Relaxed surfaces of Cr3Tc2C4 (P63/mmc)

Miller indices refer to the conventional cell with roughly a = 2.8 Å, c = 25.5 Å. A slab's termination, or an adsorbate's site, needn't be the most stable one. Unless it was free, the lattice is the bulk crystal's, which may come from another functional.

A (0001) slab (8 C, 6 Cr and 4 Tc atoms), relaxed in r2SCAN:
18
Lattice="2.7493 0 0 -1.3747 2.381 0 0 0 37.6875" pbc="T T F"
Tc 1.375 0.794 7.262
C 0 1.587 8.551
Cr 1.375 0.794 9.905
C 0 1.587 11.178
Cr 1.375 0.794 12.491
C 0 1.587 13.777
Cr 1.375 0.794 15.07
C 0 1.587 16.378
Tc 1.375 0.794 17.751
Tc 0 1.587 19.937
C 1.375 0.794 21.309
Cr 0 1.587 22.617
C 1.375 0.794 23.91
Cr 0 1.587 25.197
C 1.375 0.794 26.509
Cr 0 1.587 27.783
C 1.375 0.794 29.136
Tc 0 1.587 30.425

A (10-10) slab (40 C, 30 Cr and 20 Tc atoms), relaxed in r2SCAN:
90
Lattice="2.7493 0 0 0 25.4442 0 0 0 24.7576" pbc="T T F"
Tc 1.375 1.13 7.168
Tc 1.375 11.592 7.168
Cr 1.375 3.793 7.413
Cr 1.375 6.361 7.437
Cr 1.375 8.929 7.413
C 1.375 15.14 7.366
C 1.375 23.027 7.366
C 1.375 17.775 7.59
C 1.375 20.391 7.59
C 0 2.443 7.924
C 0 10.279 7.924
Tc 0 13.869 7.927
Tc 0 24.297 7.927
C 0 5.068 8.041
C 0 7.655 8.041
Cr 0 16.522 8.042
Cr 0 21.645 8.042
Cr 0 19.083 8.121
Tc 0 1.089 9.526
Tc 0 11.634 9.526
Cr 0 3.764 9.621
Cr 0 8.958 9.621
C 0 15.167 9.612
C 0 23 9.612
Cr 0 6.361 9.658
C 0 17.77 9.692
C 0 20.396 9.692
C 1.375 2.422 10.377
C 1.375 5.047 10.42
C 1.375 7.676 10.42
C 1.375 10.3 10.377
Tc 1.375 13.809 10.368
Cr 1.375 16.483 10.422
Cr 1.375 19.083 10.445
Cr 1.375 21.684 10.422
Tc 1.375 24.357 10.368
Tc 1.375 1.081 11.974
Cr 1.375 3.759 11.98
Cr 1.375 6.361 11.982
Cr 1.375 8.963 11.98
Tc 1.375 11.641 11.974
C 1.375 15.166 11.99
C 1.375 17.772 12.003
C 1.375 20.394 12.003
C 1.375 23.001 11.99
C 0 2.444 12.768
C 0 5.05 12.755
C 0 7.672 12.755
C 0 10.279 12.768
Tc 0 13.803 12.783
Cr 0 16.481 12.778
Cr 0 19.083 12.776
Cr 0 21.685 12.778
Tc 0 24.363 12.783
Cr 0 3.76 14.336
Cr 0 6.361 14.312
Cr 0 8.962 14.336
C 0 17.769 14.337
C 0 20.398 14.337
Tc 0 1.087 14.389
Tc 0 11.635 14.389
C 0 15.144 14.38
C 0 23.022 14.38
C 1.375 2.445 15.145
C 1.375 5.048 15.066
C 1.375 7.674 15.066
C 1.375 10.277 15.145
Cr 1.375 16.486 15.136
Cr 1.375 19.083 15.1
Cr 1.375 21.68 15.136
Tc 1.375 13.811 15.232
Tc 1.375 24.356 15.232
Cr 1.375 6.361 16.637
Cr 1.375 3.8 16.716
Cr 1.375 8.922 16.716
C 1.375 17.79 16.716
C 1.375 20.377 16.716
Tc 1.375 1.147 16.831
Tc 1.375 11.575 16.831
C 1.375 15.165 16.833
C 1.375 23.001 16.833
C 0 5.053 17.168
C 0 7.669 17.168
Cr 0 16.515 17.345
Cr 0 19.083 17.32
Cr 0 21.651 17.345
C 0 2.418 17.392
C 0 10.305 17.392
Tc 0 13.852 17.59
Tc 0 24.314 17.59

A (10-11) slab (40 C, 30 Cr and 20 Tc atoms), relaxed in r2SCAN:
90
Lattice="2.7493 0 0 1.3747 25.5554 0 0 0 26.6246" pbc="T T F"
C 1.375 14.956 7.373
Tc 2.749 13.676 7.844
C 1.375 17.578 7.823
C 1.375 20.189 8.074
C 1.375 22.837 8.096
Tc 2.749 0.838 8.228
Cr 2.749 16.304 8.164
Cr 2.749 18.84 8.483
Cr 2.749 21.396 8.64
Cr 2.749 3.457 8.72
Tc 2.749 24.049 8.774
Cr 2.749 6.041 8.98
C 1.375 2.071 9.111
Cr 2.749 8.587 9.212
Tc 2.749 11.359 9.182
C 1.375 4.68 9.45
C 2.749 14.773 9.593
C 1.375 7.244 9.729
C 1.375 9.904 9.741
C 2.749 17.38 9.918
Tc 1.375 13.365 10.242
C 2.749 19.997 10.167
C 2.749 22.601 10.331
Cr 1.375 16.031 10.52
Tc 1.375 0.573 10.575
Cr 1.375 18.619 10.793
Cr 1.375 3.231 10.913
Cr 1.375 21.213 11.012
Cr 1.375 5.815 11.195
Tc 1.375 23.882 11.21
Cr 1.375 8.395 11.399
C 2.749 1.823 11.545
Tc 1.375 11.077 11.569
C 2.749 4.432 11.829
C 1.375 14.582 11.978
C 2.749 7.047 12.081
C 1.375 17.171 12.222
C 2.749 9.659 12.264
C 1.375 19.783 12.469
Tc 2.749 13.156 12.637
C 1.375 22.381 12.698
Cr 2.749 15.815 12.879
Tc 2.749 0.338 13.01
Cr 2.749 18.406 13.115
Cr 2.749 3.005 13.264
Cr 2.749 20.997 13.361
Cr 2.749 5.596 13.51
Tc 2.749 23.664 13.615
Cr 2.749 8.187 13.745
C 1.375 1.622 13.926
Tc 2.749 10.847 13.987
C 1.375 4.22 14.156
C 1.375 6.832 14.403
C 2.749 14.344 14.361
C 2.749 16.956 14.543
C 1.375 9.421 14.647
C 2.749 19.571 14.796
Tc 1.375 12.926 15.056
C 2.749 22.179 15.079
Cr 1.375 15.607 15.226
Tc 1.375 0.12 15.415
Cr 1.375 18.188 15.43
Cr 1.375 2.789 15.612
Cr 1.375 20.771 15.712
Cr 1.375 5.383 15.832
Tc 1.375 23.429 16.049
Cr 1.375 7.972 16.104
C 2.749 1.401 16.294
Tc 1.375 10.637 16.383
C 2.749 4.006 16.457
C 2.749 6.622 16.707
C 1.375 14.099 16.884
C 1.375 16.759 16.896
C 2.749 9.229 17.031
C 1.375 19.323 17.175
Tc 2.749 12.644 17.443
Cr 2.749 15.415 17.412
C 1.375 21.932 17.514
Cr 2.749 17.961 17.644
Cr 2.749 20.545 17.904
Tc 1.375 25.509 17.851
Cr 2.749 2.607 17.984
Cr 2.749 5.163 18.141
Tc 2.749 23.165 18.396
C 1.375 1.165 18.529
Cr 2.749 7.698 18.46
C 1.375 3.814 18.55
C 1.375 6.425 18.802
Tc 2.749 10.327 18.781
C 1.375 9.046 19.251

A (10-12) slab (40 C, 30 Cr and 20 Tc atoms), relaxed in r2SCAN:
90
Lattice="2.7493 0 0 0 25.886 0 0 0 27.4" pbc="T T F"
C 1.375 17.055 7.582
Cr 0 15.912 8.001
C 1.375 19.726 8.091
Tc 0 10.706 8.416
Cr 0 18.403 8.367
C 1.375 22.391 8.351
Tc 1.375 0.067 8.779
Cr 0 20.928 8.766
C 1.375 9.353 8.981
C 0 14.298 9.044
Tc 0 23.565 9.113
Cr 1.375 2.672 9.484
Tc 1.375 12.856 9.53
C 0 1.241 9.741
C 0 16.846 9.718
Cr 1.375 5.191 9.992
Cr 1.375 15.441 10.205
C 0 19.419 10.154
C 0 3.805 10.335
Cr 1.375 7.808 10.31
C 0 21.996 10.546
C 0 6.422 10.726
Tc 1.375 10.428 10.725
Cr 1.375 18 10.672
Cr 1.375 20.559 11.106
Tc 0 25.501 11.081
C 0 8.924 11.309
C 1.375 13.863 11.39
Tc 1.375 23.203 11.528
Cr 0 2.24 11.652
Tc 0 12.403 11.905
C 1.375 16.426 11.976
Cr 0 4.802 12.143
C 1.375 0.776 12.156
C 1.375 19.01 12.441
Cr 0 15.022 12.484
Cr 0 7.362 12.608
C 1.375 3.362 12.663
C 1.375 21.579 12.886
Cr 0 17.576 12.968
C 1.375 5.953 13.128
Tc 0 9.987 13.111
Cr 0 20.138 13.431
Tc 1.375 25.054 13.491
C 1.375 8.515 13.654
C 0 13.429 13.746
Tc 0 22.776 13.909
Cr 1.375 1.806 13.969
Tc 1.375 11.957 14.289
C 0 15.991 14.272
Cr 1.375 4.368 14.432
C 0 0.365 14.514
C 0 18.582 14.737
Cr 1.375 14.582 14.791
Cr 1.375 6.922 14.916
C 0 2.934 14.959
C 0 21.168 15.244
Cr 1.375 17.142 15.257
C 0 5.518 15.424
Tc 1.375 9.541 15.495
Cr 1.375 19.704 15.748
Tc 0 24.627 15.872
C 0 8.081 16.01
C 1.375 13.02 16.091
Cr 0 1.385 16.294
Tc 1.375 22.329 16.319
Cr 0 3.944 16.728
Tc 0 11.516 16.675
C 1.375 15.522 16.674
C 1.375 25.834 16.854
Cr 0 14.135 17.09
C 1.375 18.139 17.065
C 1.375 2.525 17.246
Cr 0 6.503 17.195
Cr 0 16.753 17.408
C 1.375 5.098 17.682
C 1.375 20.703 17.659
Tc 0 9.088 17.87
Cr 0 19.272 17.916
Tc 1.375 24.265 18.287
C 1.375 7.646 18.356
C 0 12.591 18.419
Cr 1.375 1.016 18.634
Tc 0 21.877 18.621
Cr 1.375 3.541 19.033
Tc 1.375 11.238 18.984
C 0 25.439 19.049
C 0 2.218 19.309
Cr 1.375 6.032 19.399
C 0 4.889 19.818

A (20-21) slab (72 C, 54 Cr and 36 Tc atoms), relaxed in r2SCAN:
162
Lattice="2.7493 0 0 1.3747 50.9442 0 0 0 25.7054" pbc="T T F"
C 1.375 15.041 7.399
C 1.375 17.68 7.721
C 1.375 22.944 7.737
Tc 1.375 26.498 7.699
C 1.375 20.299 7.844
Tc 2.749 13.785 7.93
Cr 2.749 16.424 8.124
Cr 1.375 29.147 8.061
Cr 1.375 31.715 8.2
Tc 1.375 36.964 8.173
Cr 2.749 18.972 8.319
Cr 1.375 34.286 8.29
Cr 2.749 21.532 8.351
Tc 2.749 24.187 8.355
C 2.749 27.776 8.512
C 1.375 40.494 8.533
C 2.749 30.394 8.744
Tc 2.749 0.997 8.901
C 2.749 32.981 8.859
C 2.749 35.611 8.857
C 1.375 43.121 8.865
C 1.375 48.387 8.923
Tc 2.749 39.198 9.04
C 1.375 45.741 8.996
Cr 2.749 3.627 9.263
Cr 2.749 41.845 9.263
Cr 2.749 6.231 9.402
Tc 2.749 11.544 9.384
Cr 2.749 8.784 9.53
Cr 2.749 44.407 9.454
Cr 2.749 46.973 9.518
C 2.749 14.968 9.624
Tc 2.749 49.629 9.551
C 1.375 2.265 9.728
C 2.749 17.584 9.823
C 1.375 4.888 9.924
C 2.749 20.209 9.944
C 1.375 10.117 10.005
C 2.749 22.817 9.981
C 1.375 7.462 10.099
Tc 2.749 26.352 10.052
Tc 1.375 13.591 10.343
Cr 2.749 29.022 10.266
Cr 2.749 31.616 10.416
Cr 1.375 16.265 10.49
Cr 2.749 34.212 10.496
Tc 2.749 36.891 10.523
Cr 1.375 18.864 10.636
Cr 1.375 21.465 10.729
Tc 1.375 24.14 10.796
C 2.749 40.41 10.783
C 1.375 27.648 10.961
C 2.749 43.013 10.964
C 1.375 30.268 11.121
C 2.749 45.645 11.095
C 1.375 32.894 11.237
C 2.749 48.255 11.164
Tc 1.375 0.834 11.259
C 1.375 35.517 11.311
Cr 1.375 3.503 11.461
Tc 1.375 39.024 11.481
Cr 1.375 6.1 11.621
Cr 1.375 41.691 11.637
Cr 1.375 8.69 11.72
Tc 1.375 11.374 11.785
Cr 1.375 44.293 11.775
Cr 1.375 46.894 11.893
C 1.375 14.891 12.015
Tc 1.375 49.567 11.992
C 1.375 17.487 12.135
C 2.749 2.126 12.164
C 2.749 4.747 12.309
C 1.375 20.107 12.253
C 2.749 7.371 12.448
C 1.375 22.713 12.356
C 2.749 9.989 12.534
Tc 1.375 26.236 12.497
Cr 1.375 28.913 12.622
Tc 2.749 13.493 12.739
Cr 1.375 31.513 12.739
Cr 1.375 34.111 12.849
Cr 2.749 16.165 12.856
Cr 2.749 18.763 12.966
Tc 1.375 36.783 12.966
Cr 2.749 21.363 13.084
Tc 2.749 24.04 13.209
C 1.375 40.288 13.171
C 2.749 27.563 13.349
C 1.375 42.906 13.257
C 1.375 45.53 13.396
C 2.749 30.169 13.453
C 1.375 48.15 13.541
C 2.749 32.79 13.571
Tc 2.749 0.709 13.713
C 2.749 35.386 13.69
Cr 2.749 3.383 13.812
Cr 2.749 5.983 13.931
Tc 2.749 38.903 13.92
Cr 2.749 41.586 13.986
Cr 2.749 8.585 14.068
Cr 2.749 44.176 14.084
Tc 2.749 11.253 14.224
Cr 2.749 46.773 14.244
C 2.749 14.759 14.395
Tc 2.749 49.443 14.446
C 1.375 2.021 14.541
C 2.749 17.383 14.469
C 1.375 4.631 14.61
C 2.749 20.008 14.585
C 1.375 7.264 14.741
C 2.749 22.629 14.744
C 1.375 9.867 14.923
Tc 2.749 26.136 14.909
Cr 2.749 28.811 14.976
Cr 2.749 31.413 15.069
Tc 1.375 13.385 15.182
Cr 1.375 16.065 15.21
Cr 2.749 34.011 15.215
Cr 1.375 18.661 15.289
Cr 1.375 21.254 15.44
Tc 2.749 36.685 15.362
C 2.749 42.815 15.607
Tc 1.375 23.924 15.653
C 1.375 27.459 15.725
C 2.749 40.16 15.7
C 1.375 30.068 15.761
C 2.749 45.389 15.782
C 1.375 32.692 15.883
C 2.749 48.012 15.978
C 1.375 35.309 16.081
Tc 1.375 0.647 16.155
Cr 1.375 3.304 16.188
Cr 1.375 41.493 16.176
Cr 1.375 5.87 16.251
Tc 1.375 38.732 16.321
Cr 1.375 44.046 16.304
Cr 1.375 8.431 16.442
Cr 1.375 46.65 16.442
C 2.749 4.535 16.71
Tc 1.375 11.079 16.666
C 2.749 1.889 16.782
C 2.749 7.156 16.841
C 1.375 14.666 16.848
C 1.375 17.295 16.846
Tc 1.375 49.28 16.805
C 1.375 19.882 16.961
C 2.749 9.782 17.172
C 1.375 22.5 17.193
Cr 2.749 15.99 17.416
Tc 1.375 26.09 17.351
Cr 1.375 28.745 17.354
Cr 1.375 31.305 17.386
Tc 2.749 13.312 17.533
Cr 2.749 18.561 17.505
Cr 2.749 21.13 17.644
Cr 1.375 33.853 17.582
Tc 1.375 36.491 17.775
C 2.749 29.978 17.861
Tc 2.749 23.779 18.007
C 2.749 27.333 17.968
C 2.749 32.597 17.985
C 2.749 35.236 18.307

A (10-13) slab (40 C, 30 Cr and 20 Tc atoms), relaxed in r2SCAN:
90
Lattice="2.7493 0 0 1.3747 26.4279 0 0 0 28.5146" pbc="T T F"
C 1.375 16.593 7.574
Cr 2.749 15.417 7.896
C 1.375 19.206 8.306
Cr 2.749 17.867 8.473
C 2.749 13.712 8.756
C 1.375 21.835 8.798
Cr 2.749 20.344 9.087
Tc 1.375 12.28 9.18
Tc 1.375 25.339 9.528
C 2.749 16.192 9.69
Tc 2.749 22.94 9.659
Tc 1.375 9.631 10.11
Cr 1.375 14.764 10.05
C 2.749 18.72 10.34
Cr 2.749 1.463 10.463
C 2.749 8.196 10.547
C 1.375 0.008 10.578
Cr 1.375 17.264 10.737
C 2.749 21.253 10.951
C 1.375 13.042 11.063
Cr 2.749 3.906 11.198
C 1.375 2.497 11.424
Cr 1.375 19.775 11.386
Tc 2.749 11.54 11.462
Cr 2.749 6.533 11.706
Tc 2.749 24.698 11.782
C 1.375 5.117 11.936
C 1.375 15.569 11.897
Tc 1.375 22.373 12.033
Cr 2.749 14.129 12.261
Tc 2.749 9.074 12.402
Cr 1.375 0.833 12.584
C 1.375 18.105 12.58
C 1.375 7.527 12.838
Cr 2.749 16.635 12.984
C 1.375 25.762 12.955
C 1.375 20.629 13.245
Cr 1.375 3.342 13.293
C 2.749 12.438 13.382
C 2.749 1.867 13.69
Cr 2.749 19.151 13.664
Tc 1.375 10.933 13.776
Cr 1.375 5.861 13.98
Tc 1.375 24.038 14.146
C 2.749 14.931 14.15
C 2.749 4.418 14.364
Tc 2.749 21.738 14.369
Cr 1.375 13.488 14.535
Tc 1.375 8.416 14.738
C 2.749 17.482 14.824
Cr 2.749 0.198 14.85
C 2.749 6.911 15.133
Cr 1.375 16.007 15.222
C 2.749 25.147 15.27
Cr 2.749 2.714 15.531
C 2.749 20.015 15.559
C 1.375 11.822 15.676
C 1.375 1.244 15.934
Cr 1.375 18.516 15.93
Tc 2.749 10.275 16.113
Cr 2.749 5.22 16.253
Tc 2.749 23.404 16.482
C 1.375 3.78 16.618
C 1.375 14.232 16.578
Tc 1.375 21.079 16.733
Cr 2.749 12.816 16.809
Tc 2.749 7.809 17.053
C 1.375 16.852 17.091
Cr 2.749 26.002 17.129
Cr 2.749 15.443 17.316
C 1.375 6.307 17.451
C 1.375 24.524 17.564
Cr 1.375 2.085 17.778
C 1.375 19.341 17.937
C 2.749 11.153 17.967
Cr 2.749 17.886 18.052
C 2.749 0.629 18.174
Tc 1.375 9.718 18.405
Cr 1.375 4.585 18.465
C 2.749 3.157 18.825
Tc 1.375 22.837 18.856
Tc 2.749 20.438 18.986
Tc 1.375 7.069 19.334
Cr 1.375 25.432 19.428
C 2.749 23.942 19.716
C 2.749 5.637 19.758
Cr 2.749 1.482 20.041
C 1.375 0.143 20.208
Cr 2.749 3.932 20.619
C 1.375 2.756 20.941

A (20-23) slab (72 C, 54 Cr and 36 Tc atoms), relaxed in r2SCAN with the first 72 atoms held:
162
Lattice="2.7493 0 0 1.3747 51.3874 0 0 0 27.1485" pbc="T T F"
C 2.749 4.13 11.315
Cr 1.375 20.902 11.265
Tc 1.375 10.739 11.441
Tc 2.749 38.663 11.353
Cr 2.749 28.499 11.53
C 1.375 45.272 11.479
Tc 1.375 23.558 11.637
C 2.749 6.704 11.676
Cr 2.749 41.319 11.726
C 1.375 47.846 11.841
C 1.375 14.264 11.936
Cr 2.749 31.055 11.888
C 2.749 9.278 12.037
C 1.375 27.084 12.132
Cr 2.749 43.875 12.085
Cr 2.749 33.611 12.247
C 1.375 16.839 12.297
Tc 1.375 51.372 12.336
Cr 2.749 46.43 12.444
Tc 2.749 12.804 12.532
C 1.375 29.658 12.494
Tc 2.749 36.267 12.62
Cr 2.749 2.64 12.708
C 1.375 19.413 12.658
Tc 2.749 49.086 12.816
Cr 2.749 15.46 12.905
C 1.375 32.232 12.855
C 1.375 21.987 13.02
Cr 2.749 5.196 13.067
C 2.749 39.792 13.115
C 1.375 34.806 13.216
C 1.375 1.224 13.311
Cr 2.749 18.015 13.264
Cr 2.749 7.752 13.426
Tc 1.375 25.513 13.515
C 2.749 42.367 13.476
Cr 2.749 20.571 13.622
C 1.375 3.799 13.673
Tc 1.375 38.332 13.711
Tc 2.749 10.408 13.799
C 2.749 44.941 13.837
Cr 1.375 28.168 13.887
C 1.375 6.373 14.034
Tc 2.749 23.227 13.995
Cr 1.375 40.988 14.084
Cr 1.375 30.724 14.246
C 2.749 47.515 14.199
C 2.749 13.933 14.294
C 1.375 8.947 14.395
Cr 1.375 43.544 14.443
C 2.749 26.753 14.49
Cr 1.375 33.28 14.605
C 2.749 16.508 14.655
Tc 2.749 51.041 14.694
Cr 1.375 46.099 14.801
Tc 1.375 12.473 14.89
C 2.749 29.327 14.851
C 2.749 19.082 15.016
Tc 1.375 35.936 14.978
Cr 1.375 2.309 15.066
C 2.749 31.901 15.213
Tc 1.375 48.755 15.174
Cr 1.375 15.129 15.263
Cr 1.375 4.865 15.425
C 2.749 21.656 15.378
C 1.375 39.462 15.473
Cr 1.375 17.684 15.622
C 2.749 34.475 15.574
C 2.749 0.893 15.669
Cr 1.375 7.421 15.784
C 1.375 42.036 15.834
Tc 2.749 25.182 15.873
C 1.375 14.789 7.352
Tc 2.749 13.509 7.766
C 1.375 17.404 7.927
Cr 2.749 16.122 8.209
C 1.375 20.017 8.298
C 1.375 22.675 8.461
C 2.749 40.347 8.543
Cr 2.749 18.649 8.638
Tc 1.375 26.211 8.765
Cr 2.749 21.206 8.919
Tc 1.375 39.051 8.964
Tc 2.749 10.99 9.098
C 2.749 42.954 9.077
Tc 2.749 23.852 9.203
Cr 1.375 28.799 9.345
Cr 1.375 41.668 9.377
C 2.749 45.573 9.426
C 2.749 14.499 9.566
C 2.749 48.227 9.633
C 1.375 9.616 9.719
C 2.749 27.403 9.703
Cr 1.375 31.387 9.699
Cr 1.375 44.199 9.775
Tc 1.375 0.353 9.968
C 2.749 17.115 10.005
C 2.749 30.003 10.106
Cr 1.375 33.931 10.078
Cr 1.375 46.751 10.073
Tc 1.375 13.064 10.162
Tc 1.375 36.682 10.235
C 2.749 19.723 10.369
Tc 1.375 49.392 10.393
Cr 1.375 2.934 10.535
C 2.749 32.558 10.504
Cr 1.375 15.745 10.55
C 2.749 22.325 10.676
C 2.749 35.204 10.723
C 1.375 40.086 10.75
C 2.749 1.532 10.906
Cr 1.375 5.5 10.898
Cr 1.375 18.326 10.935
Cr 1.375 8.101 11.112
Tc 2.749 25.851 11.104
C 1.375 42.682 11.169
C 2.749 3.471 15.976
Cr 1.375 20.248 15.974
Tc 2.749 37.96 16.062
Tc 1.375 10.096 16.158
Cr 2.749 27.832 16.231
C 1.375 44.601 16.224
C 2.749 6.062 16.341
Cr 2.749 40.663 16.253
Tc 1.375 22.893 16.406
Cr 2.749 30.401 16.565
Cr 2.749 43.222 16.631
C 1.375 47.21 16.599
C 2.749 8.66 16.757
C 1.375 13.539 16.789
C 1.375 26.415 16.83
Cr 2.749 32.975 16.889
C 1.375 16.185 17.006
Cr 2.749 45.81 16.974
C 1.375 29.005 17.142
Tc 1.375 50.736 17.118
Tc 2.749 12.062 17.281
Tc 2.749 35.556 17.335
Cr 2.749 1.991 17.422
Cr 2.749 14.811 17.429
C 1.375 18.744 17.4
C 1.375 31.598 17.456
Tc 2.749 48.383 17.544
Cr 2.749 4.542 17.718
Cr 2.749 17.358 17.809
C 1.375 21.343 17.809
C 1.375 0.517 17.873
C 1.375 34.18 17.975
C 1.375 3.172 18.055
Cr 2.749 7.071 18.131
Cr 2.749 19.947 18.162
Tc 1.375 24.909 18.311
C 1.375 5.783 18.426
Tc 2.749 9.69 18.546
Cr 1.375 27.559 18.58
Tc 2.749 22.543 18.737
Cr 1.375 30.108 18.882
C 1.375 8.393 18.966
C 2.749 26.106 19.036
Cr 1.375 32.626 19.108
C 2.749 28.792 19.209
C 2.749 31.503 19.592

A (20-29) slab (80 C, 60 Cr and 40 Tc atoms), relaxed in r2SCAN:
180
Lattice="2.7493 0 0 1.3747 55.2163 0 0 0 24.8015" pbc="T T F"
Tc 1.375 10.191 7.189
C 1.375 22.397 7.412
Tc 1.375 51.747 7.448
C 2.749 8.739 7.456
Cr 1.375 34.851 7.487
Tc 2.749 53.98 7.484
Cr 2.749 4.394 7.622
Cr 2.749 21.115 7.636
Cr 2.749 29.255 7.602
C 2.749 16.715 7.701
C 1.375 27.915 7.713
C 2.749 33.486 7.678
Tc 1.375 40.276 7.671
C 2.749 41.661 7.681
C 1.375 47.215 7.69
C 1.375 3.054 7.787
Cr 1.375 15.479 7.825
Cr 2.749 45.968 7.843
Tc 1.375 37.58 8.275
C 1.375 49.925 8.332
Tc 2.749 23.623 8.375
C 2.749 36.023 8.383
Cr 2.749 6.951 8.465
C 1.375 13.658 8.48
C 2.749 19.359 8.467
Tc 1.375 26.048 8.49
Cr 1.375 1.305 8.642
C 1.375 5.518 8.612
C 1.375 30.32 8.647
Cr 2.749 31.756 8.577
C 2.749 44.196 8.607
Cr 2.749 48.368 8.622
C 1.375 55.074 8.579
Tc 2.749 12.13 8.678
Cr 1.375 17.868 8.685
Cr 1.375 42.719 8.756
Tc 2.749 9.466 9.372
C 2.749 21.753 9.455
Cr 2.749 34.147 9.533
Cr 1.375 28.478 9.632
Tc 2.749 50.825 9.622
Tc 1.375 53.164 9.627
Cr 1.375 3.687 9.664
C 1.375 7.879 9.656
C 1.375 16.027 9.686
Cr 1.375 20.216 9.72
C 1.375 40.794 9.655
C 2.749 46.554 9.688
C 2.749 26.923 9.799
C 1.375 32.643 9.803
C 2.749 2.173 9.885
Cr 2.749 14.539 9.86
Tc 2.749 39.251 9.853
Cr 1.375 45.034 9.886
Tc 2.749 36.647 10.46
Cr 1.375 6.086 10.623
C 1.375 18.451 10.636
Tc 1.375 22.747 10.648
C 2.749 48.971 10.582
C 2.749 12.725 10.685
Tc 2.749 25.057 10.685
Cr 1.375 30.848 10.687
C 1.375 35.101 10.731
C 1.375 43.219 10.72
Cr 2.749 0.387 10.761
Cr 1.375 47.457 10.849
C 2.749 4.619 10.86
Tc 1.375 11.186 10.912
Cr 2.749 16.955 10.858
C 2.749 29.357 10.858
Cr 2.749 41.739 10.907
C 2.749 54.106 10.93
Tc 1.375 8.561 11.632
C 1.375 20.867 11.651
Cr 1.375 33.235 11.718
Cr 2.749 2.781 11.802
C 2.749 15.119 11.79
Cr 2.749 27.516 11.773
C 1.375 45.638 11.812
C 2.749 7.016 11.886
Cr 2.749 19.34 11.875
C 2.749 31.755 11.937
C 2.749 39.887 11.857
Tc 1.375 49.92 11.861
Tc 2.749 52.233 11.901
C 1.375 1.282 11.998
Cr 1.375 13.642 11.998
C 1.375 26 11.982
Cr 2.749 44.124 11.988
Tc 1.375 38.332 12.078
Tc 1.375 35.714 12.724
Cr 2.749 5.188 12.803
C 2.749 17.548 12.804
Cr 2.749 29.922 12.814
C 1.375 48.046 12.82
C 1.375 11.814 12.916
Tc 2.749 21.813 12.9
Tc 1.375 24.126 12.941
C 2.749 34.159 12.945
C 2.749 42.291 12.865
Cr 2.749 54.706 12.927
C 1.375 3.711 13.011
Cr 1.375 16.049 13
C 1.375 28.408 12.989
Cr 2.749 46.53 13.029
Cr 1.375 40.811 13.083
Tc 2.749 10.269 13.169
C 1.375 53.179 13.151
Cr 1.375 1.874 13.944
Tc 2.749 7.643 13.89
C 1.375 14.211 13.941
C 2.749 19.94 13.872
Cr 2.749 32.307 13.895
C 2.749 44.689 13.944
Cr 1.375 18.442 14.04
Cr 1.375 26.589 13.953
C 1.375 6.105 14.117
C 1.375 30.827 14.082
C 1.375 38.946 14.07
Cr 1.375 43.198 14.114
Tc 2.749 48.989 14.117
C 2.749 0.379 14.166
Cr 2.749 12.744 14.178
C 2.749 25.075 14.219
Tc 1.375 51.299 14.153
Tc 2.749 37.399 14.341
Cr 1.375 4.291 14.941
C 1.375 16.657 14.917
Cr 1.375 29.012 14.916
Tc 2.749 34.795 14.948
C 1.375 41.403 14.998
C 2.749 47.123 15.003
C 2.749 2.803 15.116
C 2.749 10.951 15.146
Cr 2.749 15.143 15.138
C 2.749 27.492 15.113
C 1.375 33.253 15.146
Cr 1.375 53.831 15.081
Tc 1.375 20.882 15.175
Tc 2.749 23.221 15.179
Cr 1.375 45.568 15.17
Cr 2.749 39.899 15.269
C 2.749 52.293 15.346
Tc 1.375 9.364 15.429
Cr 1.375 31.327 16.045
Cr 2.749 0.962 16.116
Tc 1.375 6.7 16.123
C 2.749 13.311 16.189
Cr 2.749 17.525 16.16
C 1.375 18.972 16.223
Cr 2.749 25.678 16.179
C 2.749 29.85 16.195
Cr 2.749 42.29 16.224
C 1.375 43.726 16.154
C 2.749 5.172 16.322
Cr 1.375 11.879 16.337
Tc 1.375 47.998 16.311
C 2.749 54.687 16.335
C 2.749 38.023 16.418
Tc 2.749 50.423 16.427
C 1.375 24.121 16.47
Tc 1.375 36.466 16.527
Cr 2.749 3.351 16.977
C 2.749 15.776 17.015
Cr 2.749 28.078 16.958
C 1.375 2.115 17.101
C 1.375 26.831 17.112
C 2.749 32.385 17.12
Tc 1.375 33.77 17.131
C 2.749 40.56 17.123
C 1.375 46.131 17.089
Cr 1.375 14.436 17.179
Cr 2.749 44.791 17.2
Cr 2.749 52.931 17.166
C 1.375 10.091 17.345
Tc 2.749 20.066 17.318
Cr 1.375 39.195 17.315
Tc 1.375 22.299 17.353
C 1.375 51.649 17.389
Tc 2.749 8.639 17.613
